Relaxed surfaces of PtHg2 (P-3m1)

Miller indices refer to the conventional cell with roughly a = 4.8 Å, c = 2.9 Å. A slab's termination, or an adsorbate's site, needn't be the most stable one. Unless it was free, the lattice is the bulk crystal's, which may come from another functional.

A (01-12) slab (20 Hg and 10 Pt atoms), relaxed in r2SCAN+rVV10 with the first 12 atoms held:
30
Lattice="4.6425 0 0 0 8.5832 0 0 0 27.6437" pbc="T T F"
Hg 0 5.343 11.329
Pt 2.321 6.916 11.713
Hg 0 8.49 12.096
Hg 2.321 1.576 12.735
Pt 0 3.15 13.119
Hg 2.321 4.724 13.503
Hg 0 6.393 14.141
Pt 2.321 7.966 14.525
Hg 0 0.957 14.909
Hg 2.321 2.626 15.547
Pt 0 4.2 15.931
Hg 2.321 5.774 16.315
Hg 2.321 4.68 6.73
Hg 2.321 1.648 6.766
Pt 0 1.15 8.146
Hg 0 7.047 8.202
Hg 0 3.907 8.388
Pt 2.321 5.902 9.213
Hg 2.321 0.215 9.584
Hg 2.321 3.476 10.405
Pt 0 2.12 10.612
Pt 2.321 0.413 17.032
Hg 0 7.64 17.239
Hg 0 2.319 18.06
Pt 0 5.214 18.43
Hg 2.321 7.21 19.256
Hg 2.321 4.069 19.442
Pt 2.321 1.383 19.498
Hg 0 0.885 20.878
Hg 0 6.436 20.913

A (0001) slab (10 Hg and 5 Pt atoms), relaxed in r2SCAN+rVV10 with the first 5 atoms held:
15
Lattice="4.6425 0 0 -2.3213 4.0206 0 0 0 28.0483" pbc="T T F"
Hg 0 2.68 11.932
Hg 2.321 1.34 13.114
Pt 0 0 14.024
Hg 0 2.68 14.934
Hg 2.321 1.34 16.116
Hg 2.321 1.34 6.911
Hg 0 2.68 7.881
Pt 0 0 8.59
Hg 2.321 1.34 9.984
Pt 0 0 11.24
Pt 0 0 16.808
Hg 0 2.68 18.064
Pt 0 0 19.459
Hg 2.321 1.34 20.167
Hg 0 2.68 21.138
